Relaxed point defects in Sc3GaO6 (Ia-3)

Each is one defect in a periodic cell, named by the atoms that it adds and removes. Nearby atoms may have rearranged, and its site needn't be the most stable one. Unless it was free, the lattice is the bulk crystal's, which may come from another functional.

O in place of one Ga atom (Ga7O49Sc24, charge +2, atomic moments summing to 2.6 μB), loosely relaxed in r2SCAN:
80
Lattice="0 0 -9.6995 0 9.6995 0 9.6995 0 0" pbc="T T T"
Sc 4.909 2.486 -9.386
Sc 9.685 7.315 -9.344
O 3.595 1.05 -8.867
O 0.828 3.584 -8.697
O 6.459 3.689 -8.585
O 1.527 6.107 -8.606
O 8.145 8.559 -8.613
O 8.589 1.56 -8.497
O 3.781 4.07 -8.455
O 5.963 6.426 -8.529
O 3.728 8.099 -8.533
O 6.039 1.084 -8.153
O 8.495 5.994 -8.144
O 1.159 8.677 -8.111
Ga 7.28 2.448 -7.265
Sc 0.254 4.899 -7.335
Sc 5.278 4.877 -7.285
Ga 2.414 7.239 -7.282
Ga 7.262 7.282 -7.272
Sc 4.518 9.648 -7.266
Sc 9.269 9.657 -7.329
O 1.998 2.428 -6.752
O 1.292 1.291 -6.418
O 3.665 5.843 -6.421
O 6.034 8.576 -6.407
O 8.548 3.748 -6.327
O 5.952 3.293 -6.024
O 1.52 3.473 -5.985
O 1.075 6.27 -5.989
O 8.621 8.145 -6.026
O 3.253 8.427 -5.953
O 8.184 1.125 -5.913
O 6.403 6.025 -5.931
O 4.02 1.223 -5.83
Sc 4.856 7.252 -5.221
Sc 9.503 2.366 -5.057
Sc 7.24 4.512 -4.818
Sc 2.465 5.234 -4.802
Sc 7.255 9.303 -4.823
Sc 2.552 0.298 -4.743
Sc 4.887 2.393 -4.466
Sc 9.694 7.25 -4.491
O 3.271 3.647 -3.796
O 6.431 1.158 -3.719
O 1.091 1.485 -3.721
O 8.137 6.026 -3.745
O 3.76 6.368 -3.717
O 5.909 8.142 -3.68
O 1.554 8.5 -3.749
O 8.564 3.315 -3.635
O 6.008 3.766 -3.289
O 1.168 5.93 -3.299
O 8.523 8.59 -3.298
O 3.671 1.11 -3.193
Ga 2.402 2.405 -2.411
Ga 7.244 2.439 -2.394
Sc 4.48 4.854 -2.434
Sc 9.317 4.874 -2.412
Ga 2.403 7.265 -2.424
Ga 7.261 7.274 -2.417
Sc 0.347 9.672 -2.414
Sc 5.213 9.684 -2.392
O 1.149 3.707 -1.657
O 8.522 1.079 -1.552
O 6.002 5.936 -1.551
O 3.672 8.565 -1.577
O 5.953 1.571 -1.169
O 3.75 3.322 -1.171
O 3.253 6.026 -1.151
O 8.605 6.41 -1.159
O 1.074 8.148 -1.171
O 1.548 1.167 -1.053
O 8.115 3.688 -1.106
O 6.388 8.523 -1.079
Sc 9.667 2.442 -0.384
Sc 4.828 7.245 -0.365
Sc 2.299 4.556 -0.061
Sc 7.271 0.365 -0.03
Sc 7.275 5.234 -0.018
Sc 2.433 9.289 -0.025

O in place of one Ga atom (Ga7O49Sc24, charge -2, atomic moments summing to 0.9 μB), loosely relaxed in r2SCAN:
80
Lattice="0 0 -9.6995 0 9.6995 0 9.6995 0 0" pbc="T T T"
Sc 2.366 4.482 -9.685
Sc 7.302 5.206 -9.684
Sc 4.827 2.46 -9.362
Sc 0.008 7.273 -9.322
O 3.579 0.988 -8.872
O 0.848 3.552 -8.675
O 6.487 3.671 -8.587
O 1.553 6.068 -8.585
O 5.966 6.418 -8.554
O 3.726 8.026 -8.564
O 8.14 8.519 -8.631
O 8.645 1.512 -8.55
O 3.844 4.016 -8.448
O 6.067 1.097 -8.152
O 1.169 8.647 -8.179
O 8.53 5.958 -8.133
Sc 4.529 9.579 -7.466
Ga 7.285 2.412 -7.294
Sc 5.219 4.851 -7.314
Ga 2.411 7.265 -7.281
Ga 7.282 7.263 -7.288
Sc 9.327 9.693 -7.263
Sc 0.355 4.821 -7.241
O 8.471 3.726 -6.422
O 3.68 5.917 -6.38
O 6.018 8.578 -6.433
O 3.409 2.596 -6.29
O 1.021 0.84 -6.126
O 8.062 1.16 -5.978
O 3.949 1.342 -6.041
O 5.912 3.3 -6.019
O 1.113 6.504 -6.016
O 8.568 8.132 -6.021
O 3.335 8.535 -5.983
O 6.402 6.023 -5.946
O 1.265 3.839 -5.674
Sc 0.001 2.383 -5.21
Sc 4.843 7.259 -5.229
Sc 7.27 4.462 -4.888
Sc 7.24 9.344 -4.876
Sc 2.367 0.276 -4.825
Sc 2.383 5.242 -4.843
Sc 4.823 2.507 -4.46
Sc 9.677 7.286 -4.494
O 6.37 1.172 -3.768
O 8.132 6.013 -3.776
O 8.553 3.268 -3.689
O 3.286 3.718 -3.749
O 3.754 6.42 -3.676
O 5.927 8.156 -3.687
O 1.534 8.516 -3.739
O 1.089 1.544 -3.618
O 3.666 1.113 -3.335
O 5.992 3.774 -3.313
O 1.141 5.976 -3.286
O 8.509 8.615 -3.312
Sc 9.318 4.826 -2.462
Sc 0.343 0.009 -2.404
Sc 5.195 0.025 -2.423
Ga 2.396 2.427 -2.434
Ga 7.257 2.417 -2.442
Sc 4.441 4.845 -2.415
Ga 2.404 7.262 -2.421
Ga 7.266 7.274 -2.429
O 8.505 1.083 -1.569
O 1.145 3.735 -1.641
O 6.015 5.924 -1.557
O 3.669 8.584 -1.592
O 5.953 1.57 -1.194
O 3.713 3.263 -1.235
O 8.606 6.395 -1.179
O 1.065 8.137 -1.188
O 1.512 1.159 -1.058
O 8.116 3.685 -1.135
O 3.261 6.016 -1.122
O 6.377 8.532 -1.098
Sc 9.687 2.455 -0.373
Sc 4.832 7.231 -0.402
Sc 7.281 0.376 -0.006
Sc 2.424 9.328 -0.027

O in place of one Ga atom (Ga7O49Sc24, charge -4, atomic moments summing to 0.9 μB), loosely relaxed in r2SCAN:
80
Lattice="0 0 -9.6995 0 9.6995 0 9.6995 0 0" pbc="T T T"
Sc 7.267 5.272 -9.673
O 4.971 9.576 -9.664
Sc 7.121 0.414 -9.606
Sc 2.357 4.518 -9.643
Sc 4.815 2.487 -9.288
Sc 9.662 7.336 -9.297
O 3.387 1.124 -8.686
O 0.833 3.558 -8.637
O 6.455 3.769 -8.562
O 1.469 6.088 -8.567
O 8.076 8.569 -8.572
O 8.578 1.565 -8.499
O 5.935 6.481 -8.517
O 3.574 7.968 -8.478
O 3.798 4.011 -8.378
O 1.096 8.707 -8.185
O 8.486 6.006 -8.1
O 6.037 1.284 -7.963
Sc 5.184 4.899 -7.284
Sc 4.493 9.696 -7.332
Sc 9.287 0.052 -7.228
Ga 7.252 2.504 -7.215
Sc 0.315 4.84 -7.226
Ga 2.339 7.28 -7.239
Ga 7.242 7.311 -7.246
O 8.437 3.776 -6.366
O 5.987 8.602 -6.407
O 3.645 5.899 -6.339
O 1.003 0.87 -6.102
O 5.85 3.402 -5.962
O 1.067 6.496 -5.998
O 8.544 8.173 -5.991
O 8.049 1.214 -5.896
O 6.378 6.068 -5.906
O 3.246 8.48 -5.944
O 4.029 1.25 -5.818
O 1.258 3.839 -5.693
Sc 0.006 2.399 -5.167
Sc 4.79 7.292 -5.2
Sc 2.457 0.372 -4.842
Sc 7.221 4.514 -4.827
Sc 2.383 5.21 -4.836
Sc 7.19 9.378 -4.827
Sc 9.689 7.35 -4.479
Sc 4.835 2.413 -4.439
O 3.295 3.696 -3.764
O 6.384 1.189 -3.662
O 8.129 6.059 -3.745
O 3.746 6.379 -3.666
O 5.88 8.189 -3.678
O 1.523 8.548 -3.733
O 1.095 1.584 -3.587
O 8.563 3.316 -3.649
O 6.007 3.826 -3.275
O 1.135 5.987 -3.28
O 8.513 8.663 -3.328
O 3.662 1.148 -3.156
Ga 7.259 7.293 -2.454
Sc 0.346 0.034 -2.382
Ga 2.398 2.449 -2.389
Ga 7.286 2.474 -2.392
Sc 4.442 4.866 -2.38
Sc 9.325 4.859 -2.416
Ga 2.387 7.255 -2.429
Sc 5.175 0.083 -2.241
O 3.6 8.516 -1.699
O 1.14 3.754 -1.605
O 8.509 1.099 -1.51
O 5.985 5.986 -1.517
O 6.024 1.79 -1.152
O 3.694 3.302 -1.178
O 8.617 6.412 -1.16
O 1.048 8.165 -1.157
O 6.557 8.53 -1.193
O 8.152 3.744 -1.076
O 3.252 6.031 -1.076
O 1.516 1.17 -1.015
Sc 9.665 2.449 -0.327
Sc 4.83 7.4 -0.32
Sc 2.476 9.311 -0.02

Sc in place of one O atom (Ga8O47Sc25, charge +1), loosely relaxed in r2SCAN:
80
Lattice="0 0 -9.6995 0 9.6995 0 9.6995 0 0" pbc="T T T"
Sc 4.912 2.51 -9.672
Sc 2.411 4.514 -9.68
Sc 0.025 7.288 -9.349
O 3.706 1.052 -8.77
O 1.497 6.01 -8.591
O 6.001 6.485 -8.577
O 3.684 7.96 -8.596
O 8.174 8.52 -8.611
O 8.705 1.496 -8.548
O 6.445 3.655 -8.535
O 1.048 3.356 -8.444
O 3.879 3.94 -8.405
O 1.191 8.648 -8.163
O 6.101 1.128 -8.064
O 8.513 5.951 -8.147
Ga 7.479 2.411 -7.398
Sc 4.604 9.333 -7.419
Sc 5.237 5.074 -7.347
Ga 2.368 7.247 -7.281
Ga 7.346 7.265 -7.266
Sc 4.612 2.314 -7.152
Sc 0.272 4.887 -7.221
Sc 9.342 9.652 -7.247
Ga 2.092 2.515 -6.967
O 8.384 3.742 -6.378
O 3.655 5.936 -6.396
O 6.079 8.502 -6.418
O 1.047 1.019 -6.224
O 8.076 1.166 -5.977
O 1.077 6.442 -6.021
O 8.615 8.148 -6.005
O 3.308 8.515 -6.012
O 5.631 3.454 -5.9
O 6.412 6.036 -5.932
O 1.205 3.779 -5.712
Sc 4.836 7.26 -5.182
Sc 9.562 2.371 -5.092
Sc 2.475 0.333 -4.863
Sc 7.238 9.346 -4.865
Sc 7.193 4.499 -4.81
Sc 2.388 5.223 -4.838
Sc 9.696 7.294 -4.467
Sc 4.87 2.397 -4.247
O 3.259 3.68 -3.784
O 8.139 6.018 -3.759
O 1.583 8.535 -3.766
O 6.472 1.163 -3.69
O 3.737 6.412 -3.69
O 5.944 8.131 -3.679
O 1.091 1.552 -3.638
O 8.558 3.317 -3.625
O 3.667 1.065 -3.272
O 1.157 5.963 -3.285
O 8.537 8.625 -3.296
O 6.029 3.76 -3.209
Ga 2.365 2.442 -2.453
Sc 4.448 4.887 -2.467
Ga 7.346 2.405 -2.397
Sc 9.334 4.862 -2.416
Ga 2.407 7.281 -2.423
Ga 7.297 7.275 -2.431
Sc 5.236 9.646 -2.429
Sc 0.397 9.693 -2.415
O 6.017 5.916 -1.559
O 3.695 8.587 -1.57
O 8.587 1.081 -1.517
O 1.153 3.77 -1.532
O 3.708 3.307 -1.29
O 6.034 1.505 -1.213
O 8.61 6.405 -1.168
O 1.114 8.158 -1.168
O 1.587 1.185 -1.051
O 3.271 6.01 -1.125
O 6.416 8.516 -1.091
O 8.165 3.668 -1.047
Sc 0.051 2.428 -0.353
Sc 4.841 7.234 -0.436
Sc 7.334 0.329 -0.012
Sc 7.297 5.218 -0.015
Sc 2.476 9.355 -0.009

Sc in place of one O atom (Ga8O47Sc25, charge +3), loosely relaxed in r2SCAN:
80
Lattice="0 0 -9.6995 0 9.6995 0 9.6995 0 0" pbc="T T T"
Sc 4.95 2.488 -9.656
Sc 2.393 4.441 -9.693
Sc 2.454 9.351 -9.693
Sc 9.673 7.266 -9.382
O 3.727 1.022 -8.792
O 1.42 5.93 -8.67
O 5.968 6.46 -8.553
O 8.148 8.49 -8.605
O 8.686 1.456 -8.543
O 6.429 3.65 -8.527
O 3.659 7.962 -8.504
O 0.963 3.343 -8.449
O 3.846 3.887 -8.345
O 8.476 5.924 -8.162
O 6.087 1.126 -8.08
O 1.186 8.581 -8.134
Ga 2.281 7.077 -7.461
Sc 4.787 9.316 -7.548
Ga 7.444 2.372 -7.4
Sc 5.206 5.027 -7.353
Ga 7.345 7.218 -7.272
Sc 0.191 4.853 -7.216
Sc 9.316 9.61 -7.24
Sc 4.423 2.251 -7.101
Ga 1.932 2.521 -7
O 8.332 3.689 -6.366
O 3.66 6.176 -6.402
O 6.053 8.404 -6.362
O 1.013 0.978 -6.191
O 1.084 6.42 -6.067
O 8.038 1.115 -5.975
O 8.588 8.096 -6.006
O 5.514 3.379 -5.892
O 6.423 5.926 -5.924
O 4.164 0.633 -5.843
O 1.14 3.777 -5.691
Sc 9.511 2.337 -5.08
Sc 5.029 7.101 -5.084
Sc 7.177 4.416 -4.781
Sc 2.382 5.214 -4.839
Sc 7.259 9.304 -4.826
Sc 2.388 0.43 -4.736
Sc 9.688 7.249 -4.489
Sc 4.867 2.346 -4.211
O 3.245 3.641 -3.794
O 8.123 5.966 -3.772
O 1.654 8.503 -3.844
O 6.439 1.112 -3.687
O 3.75 6.374 -3.685
O 1.066 1.543 -3.608
O 8.528 3.267 -3.611
O 5.975 8.101 -3.626
O 1.16 5.942 -3.303
O 8.565 8.575 -3.299
O 3.636 1.078 -3.171
O 5.986 3.69 -3.195
Ga 2.355 2.431 -2.403
Ga 7.327 2.362 -2.386
Sc 4.424 4.843 -2.444
Sc 9.326 4.826 -2.426
Ga 2.405 7.24 -2.407
Ga 7.303 7.234 -2.404
Sc 5.213 9.607 -2.388
Sc 0.384 9.655 -2.394
O 5.991 5.881 -1.554
O 8.576 1.036 -1.535
O 1.14 3.737 -1.529
O 3.675 8.542 -1.532
O 3.71 3.281 -1.256
O 6.031 1.467 -1.207
O 8.592 6.369 -1.181
O 1.103 8.13 -1.182
O 8.139 3.636 -1.056
O 3.246 5.968 -1.103
O 6.389 8.476 -1.056
O 1.554 1.158 -1.025
Sc 0.005 2.396 -0.358
Sc 4.82 7.177 -0.423
Sc 7.352 0.295 -0.035
Sc 7.269 5.179 -0.024

Sc in place of one O atom (Ga8O47Sc25, charge +5), loosely relaxed in r2SCAN:
80
Lattice="0 0 -9.6995 0 9.6995 0 9.6995 0 0" pbc="T T T"
Sc 7.353 5.232 -9.615
Sc 9.682 7.283 -9.362
O 3.681 8.046 -8.655
O 8.176 8.561 -8.659
O 5.497 0.941 -8.624
O 8.55 1.5 -8.626
O 1.545 5.998 -8.647
O 1.039 3.279 -8.5
O 6.035 6.582 -8.492
O 6.542 3.594 -8.32
O 3.746 3.522 -8.21
O 1.202 8.631 -8.213
O 8.568 5.986 -8.112
Ga 7.891 2.65 -7.366
Sc 4.511 9.308 -7.374
Sc 5.095 2.378 -7.312
Sc 0.399 4.959 -7.26
Sc 5.246 5.153 -7.277
Ga 2.367 7.248 -7.314
Ga 7.361 7.343 -7.271
Sc 9.372 9.691 -7.335
Ga 2.209 2.558 -7.165
O 3.662 5.964 -6.46
O 1.16 1.14 -6.419
O 6.058 8.657 -6.425
O 8.578 3.931 -6.264
O 3.752 1.442 -6.239
O 8.644 8.224 -6.065
O 8.148 1.298 -6.039
O 1.11 6.447 -6.04
O 3.297 8.474 -5.979
O 1.518 3.731 -5.893
O 6.42 6.103 -5.931
O 5.669 3.546 -5.837
Sc 4.865 7.286 -5.159
Sc 0.01 2.471 -5.115
Sc 2.41 0.294 -4.891
Sc 2.422 5.247 -4.855
Sc 7.294 9.417 -4.914
Sc 7.189 4.557 -4.762
Sc 9.698 7.281 -4.532
Sc 4.814 2.461 -4.308
O 6.39 1.188 -3.855
O 3.203 3.652 -3.754
O 1.554 8.505 -3.8
O 1.082 1.528 -3.678
O 8.097 6.072 -3.723
O 3.777 6.389 -3.707
O 6.009 8.159 -3.734
O 8.574 3.33 -3.648
O 3.651 1.018 -3.386
O 8.577 8.698 -3.396
O 1.117 5.917 -3.35
O 5.973 3.765 -3.184
Ga 7.362 2.34 -2.527
Ga 2.354 2.376 -2.455
Sc 4.333 4.832 -2.47
Ga 2.374 7.228 -2.499
Ga 7.441 7.459 -2.521
Sc 5.173 9.613 -2.506
Sc 0.383 9.693 -2.458
Sc 9.293 4.868 -2.4
O 8.548 1.04 -1.576
O 3.681 8.503 -1.627
O 1.097 3.741 -1.54
O 6.015 1.483 -1.38
O 3.629 3.189 -1.251
O 3.136 5.993 -1.182
O 8.458 6.424 -1.175
O 1.038 8.104 -1.235
O 6.369 8.34 -1.176
O 1.61 1.134 -1.035
O 8.07 3.639 -1.02
O 5.531 5.079 -0.792
Sc 9.683 2.385 -0.423
Sc 4.798 7.109 -0.402
Sc 5.341 2.987 -0.346
Sc 2.369 9.167 -0.192
Sc 7.2 0.259 -0.086
Sc 2.372 4.438 -0.051

Sc in place of one O atom (Ga8O47Sc25, charge +2, atomic moments summing to 0.6 μB), loosely relaxed in r2SCAN:
80
Lattice="0 0 -9.6995 0 9.6995 0 9.6995 0 0" pbc="T T T"
Sc 2.411 4.504 -9.671
Sc 0.023 7.276 -9.348
O 3.708 1.055 -8.765
O 8.71 1.488 -8.553
O 1.497 5.996 -8.591
O 6 6.498 -8.578
O 3.687 7.959 -8.607
O 8.177 8.516 -8.613
O 6.423 3.645 -8.514
O 1.087 3.317 -8.419
O 3.876 3.902 -8.372
O 1.201 8.638 -8.158
O 6.104 1.125 -8.067
O 8.513 5.942 -8.143
Sc 4.614 9.314 -7.479
Ga 7.505 2.405 -7.408
Sc 5.231 5.105 -7.346
Ga 2.363 7.254 -7.284
Ga 7.352 7.27 -7.263
Sc 9.344 9.644 -7.252
Sc 4.653 2.357 -7.185
Sc 0.282 4.881 -7.222
Ga 2.102 2.492 -6.94
O 8.382 3.744 -6.374
O 3.65 5.975 -6.405
O 6.079 8.53 -6.411
O 1.046 1.019 -6.225
O 8.083 1.162 -5.981
O 1.082 6.444 -6.021
O 8.621 8.143 -6.006
O 3.349 8.59 -6.013
O 5.597 3.463 -5.872
O 6.407 6.044 -5.933
O 1.228 3.769 -5.718
Sc 4.839 7.28 -5.18
Sc 9.554 2.378 -5.093
Sc 7.269 9.336 -4.854
Sc 2.41 0.31 -4.832
Sc 7.195 4.51 -4.807
Sc 2.388 5.235 -4.835
Sc 9.687 7.278 -4.466
Sc 4.872 2.451 -4.215
O 3.249 3.688 -3.768
O 8.133 6.013 -3.755
O 1.566 8.528 -3.768
O 6.452 1.167 -3.724
O 3.734 6.423 -3.691
O 5.951 8.134 -3.684
O 1.074 1.548 -3.633
O 8.551 3.319 -3.625
O 3.67 1.054 -3.339
O 1.156 5.959 -3.282
O 8.537 8.616 -3.292
O 6.022 3.759 -3.19
Ga 2.344 2.451 -2.457
Sc 4.44 4.907 -2.456
Ga 7.355 2.399 -2.4
Sc 9.331 4.861 -2.406
Ga 2.401 7.273 -2.414
Ga 7.297 7.27 -2.425
Sc 5.233 9.638 -2.448
Sc 0.384 9.685 -2.404
O 6.017 5.914 -1.558
O 3.689 8.591 -1.58
O 8.587 1.082 -1.52
O 1.151 3.777 -1.514
O 3.705 3.301 -1.293
O 6.035 1.492 -1.233
O 8.606 6.399 -1.163
O 1.111 8.155 -1.166
O 1.593 1.185 -1.062
O 3.271 6.006 -1.114
O 6.413 8.517 -1.099
O 8.164 3.661 -1.035
Sc 4.846 7.236 -0.45
Sc 0.057 2.424 -0.347
Sc 7.342 0.318 -0.022
Sc 4.915 2.493 -0.009
Sc 7.296 5.214 -0.009
Sc 2.468 9.355 -0.02

Sc in place of one O atom (Ga8O47Sc25, charge +4, atomic moments summing to 0.8 μB), loosely relaxed in r2SCAN:
80
Lattice="0 0 -9.6995 0 9.6995 0 9.6995 0 0" pbc="T T T"
Sc 4.854 2.419 -9.616
Sc 9.645 7.239 -9.389
O 1.425 5.92 -8.682
O 8.685 1.441 -8.576
O 5.959 6.448 -8.558
O 8.148 8.485 -8.596
O 3.445 1.157 -8.531
O 0.991 3.291 -8.545
O 3.664 8.009 -8.505
O 6.311 3.578 -8.428
O 3.716 3.845 -8.204
O 8.478 5.896 -8.171
O 6.019 1.065 -8.103
O 1.172 8.543 -8.143
Ga 2.269 7.077 -7.464
Sc 4.688 9.361 -7.454
Ga 7.528 2.367 -7.436
Ga 2.051 2.398 -7.309
Sc 0.245 4.829 -7.255
Sc 5.144 5.098 -7.333
Ga 7.343 7.218 -7.27
Sc 9.342 9.594 -7.248
Sc 4.651 2.333 -7.023
O 8.392 3.696 -6.385
O 3.653 6.254 -6.389
O 1.177 1.001 -6.319
O 6.015 8.442 -6.345
O 1.063 6.365 -6.071
O 8.117 1.133 -5.986
O 6.457 5.947 -5.956
O 8.589 8.111 -6.011
O 1.381 3.68 -5.89
O 4.19 0.809 -5.756
O 5.431 3.554 -5.748
Sc 9.621 2.384 -5.15
Sc 5.069 7.091 -5.054
Sc 7.192 4.412 -4.785
Sc 2.396 5.198 -4.846
Sc 7.273 9.327 -4.828
Sc 2.405 0.426 -4.704
Sc 9.679 7.223 -4.5
Sc 4.849 2.357 -4.138
O 1.658 8.486 -3.858
O 8.105 5.962 -3.769
O 6.445 1.12 -3.68
O 8.573 3.264 -3.655
O 3.224 3.636 -3.745
O 3.764 6.36 -3.682
O 1.058 1.519 -3.648
O 5.99 8.115 -3.624
O 1.155 5.919 -3.32
O 8.565 8.558 -3.312
O 3.62 1.075 -3.125
O 6.02 3.691 -3.145
Ga 2.341 2.433 -2.403
Ga 7.326 2.363 -2.397
Sc 4.441 4.85 -2.422
Sc 9.311 4.823 -2.433
Ga 2.406 7.231 -2.42
Ga 7.303 7.23 -2.401
Sc 0.364 9.635 -2.417
Sc 5.216 9.603 -2.388
O 8.547 1.017 -1.554
O 1.129 3.733 -1.557
O 5.987 5.889 -1.534
O 3.671 8.561 -1.516
O 5.981 1.463 -1.177
O 3.704 3.292 -1.215
O 8.566 6.347 -1.175
O 1.092 8.118 -1.187
O 1.549 1.143 -1.053
O 3.251 5.983 -1.102
O 6.396 8.47 -1.066
O 8.114 3.622 -1.047
Sc 9.687 2.38 -0.42
Sc 4.825 7.203 -0.417
Sc 7.32 0.275 -0.037
Sc 2.38 4.458 -0.032
Sc 7.247 5.158 -0.009
Sc 2.414 9.325 -0.007

Ga in place of one O atom (Ga9O47Sc24, charge +1), loosely relaxed in r2SCAN:
80
Lattice="0 0 -9.6995 0 9.6995 0 9.6995 0 0" pbc="T T T"
Sc 7.313 0.366 -9.688
Sc 2.447 9.346 -9.676
Sc 4.872 2.482 -9.44
Sc 9.698 7.305 -9.344
O 3.582 1.044 -8.607
O 6.478 3.682 -8.577
O 1.474 6.019 -8.601
O 3.668 7.949 -8.611
O 8.153 8.539 -8.588
O 8.662 1.531 -8.513
O 1.05 3.38 -8.462
O 3.864 4.037 -8.521
O 5.967 6.459 -8.539
O 6.055 1.13 -8.097
O 8.498 5.97 -8.14
O 1.172 8.64 -8.15
Sc 4.684 9.296 -7.487
Ga 7.318 2.412 -7.315
Sc 5.208 4.92 -7.344
Ga 2.383 7.232 -7.285
Ga 7.319 7.245 -7.254
Sc 0.25 4.922 -7.221
Sc 9.335 9.681 -7.248
Ga 2.069 2.654 -7.062
Ga 4.207 1.947 -6.645
O 8.389 3.735 -6.374
O 3.652 5.901 -6.383
O 6.102 8.49 -6.37
O 1.128 1.085 -6.297
O 5.677 3.226 -6.047
O 1.087 6.447 -6.016
O 8.627 8.143 -5.995
O 3.348 8.511 -6.026
O 8.097 1.149 -5.938
O 6.384 5.972 -5.926
O 1.225 3.795 -5.742
Sc 4.846 7.224 -5.184
Sc 9.582 2.373 -5.109
Sc 2.452 0.284 -4.859
Sc 7.228 4.49 -4.822
Sc 2.401 5.226 -4.827
Sc 7.27 9.318 -4.828
Sc 9.695 7.278 -4.464
Sc 4.944 2.404 -4.22
O 3.299 3.658 -3.806
O 8.145 5.999 -3.772
O 1.575 8.531 -3.774
O 6.486 1.152 -3.661
O 1.107 1.528 -3.652
O 3.743 6.399 -3.68
O 5.944 8.126 -3.657
O 8.565 3.291 -3.626
O 3.695 1.032 -3.353
O 1.162 5.962 -3.277
O 8.544 8.601 -3.273
O 6.042 3.774 -3.243
Ga 2.389 2.418 -2.444
Ga 7.336 2.407 -2.356
Sc 9.333 4.85 -2.418
Sc 4.446 4.851 -2.439
Ga 2.414 7.283 -2.418
Ga 7.286 7.265 -2.413
Sc 0.391 9.693 -2.4
Sc 5.238 9.651 -2.389
O 1.147 3.739 -1.561
O 6.012 5.908 -1.561
O 3.685 8.6 -1.553
O 8.578 1.078 -1.505
O 3.727 3.243 -1.282
O 5.987 1.545 -1.167
O 8.605 6.402 -1.171
O 1.108 8.158 -1.167
O 8.175 3.675 -1.055
O 3.262 6.014 -1.15
O 6.398 8.518 -1.054
O 1.579 1.175 -1.044
Sc 4.836 7.208 -0.423
Sc 0.025 2.42 -0.34
Sc 2.395 4.536 -0.039
Sc 7.274 5.216 -0.002

Ga in place of one O atom (Ga9O47Sc24, charge +3), loosely relaxed in r2SCAN:
80
Lattice="0 0 -9.6995 0 9.6995 0 9.6995 0 0" pbc="T T T"
Sc 4.866 2.442 -9.447
Sc 9.685 7.272 -9.346
O 1.022 3.332 -8.572
O 6.372 3.695 -8.588
O 1.516 5.988 -8.613
O 3.682 8.01 -8.603
O 8.141 8.541 -8.597
O 3.299 1.114 -8.525
O 8.583 1.542 -8.532
O 5.943 6.436 -8.546
O 1.161 8.594 -8.151
O 8.506 5.948 -8.147
O 5.875 1.246 -7.921
O 3.737 3.553 -7.931
Ga 2.109 2.38 -7.4
Sc 4.524 9.348 -7.419
Ga 7.388 2.469 -7.302
Sc 0.317 4.885 -7.256
Sc 5.236 4.981 -7.292
Ga 2.363 7.233 -7.287
Ga 7.314 7.256 -7.263
Sc 9.328 9.663 -7.262
Ga 4.518 2.158 -6.7
O 1.214 1.061 -6.375
O 8.482 3.772 -6.373
O 3.665 5.965 -6.42
O 6.052 8.547 -6.414
O 1.499 3.657 -5.961
O 1.085 6.391 -6.019
O 8.615 8.148 -6.013
O 3.336 8.576 -5.975
O 8.165 1.176 -5.939
O 5.839 3.3 -5.946
O 6.389 6 -5.927
Sc 9.68 2.418 -5.168
Sc 4.852 7.259 -5.175
Sc 2.413 5.188 -4.86
Sc 2.422 0.317 -4.808
Sc 7.279 4.508 -4.802
Sc 7.289 9.336 -4.843
Sc 9.694 7.265 -4.482
Sc 4.933 2.453 -4.159
O 8.148 6.016 -3.762
O 1.561 8.531 -3.778
O 6.461 1.164 -3.675
O 1.096 1.532 -3.672
O 8.613 3.301 -3.659
O 3.293 3.663 -3.721
O 3.74 6.392 -3.69
O 5.953 8.143 -3.678
O 3.692 1.061 -3.329
O 1.17 5.936 -3.311
O 8.535 8.601 -3.302
O 6.059 3.787 -3.199
Ga 2.377 2.426 -2.427
Ga 7.342 2.409 -2.388
Sc 4.456 4.9 -2.415
Sc 9.335 4.868 -2.42
Ga 2.402 7.263 -2.434
Ga 7.292 7.275 -2.425
Sc 5.228 9.636 -2.414
Sc 0.361 9.677 -2.426
O 6.011 5.945 -1.561
O 3.671 8.593 -1.569
O 8.534 1.05 -1.519
O 1.164 3.767 -1.545
O 8.597 6.398 -1.173
O 1.081 8.142 -1.184
O 1.562 1.177 -1.084
O 5.95 1.51 -1.135
O 3.737 3.322 -1.143
O 8.149 3.667 -1.078
O 3.268 6.007 -1.103
O 6.399 8.522 -1.075
Sc 9.676 2.417 -0.398
Sc 4.845 7.247 -0.421
Sc 7.303 0.34 -0.016
Sc 2.373 4.501 -0.04
Sc 7.271 5.22 -0.014
Sc 2.395 9.309 -0.028
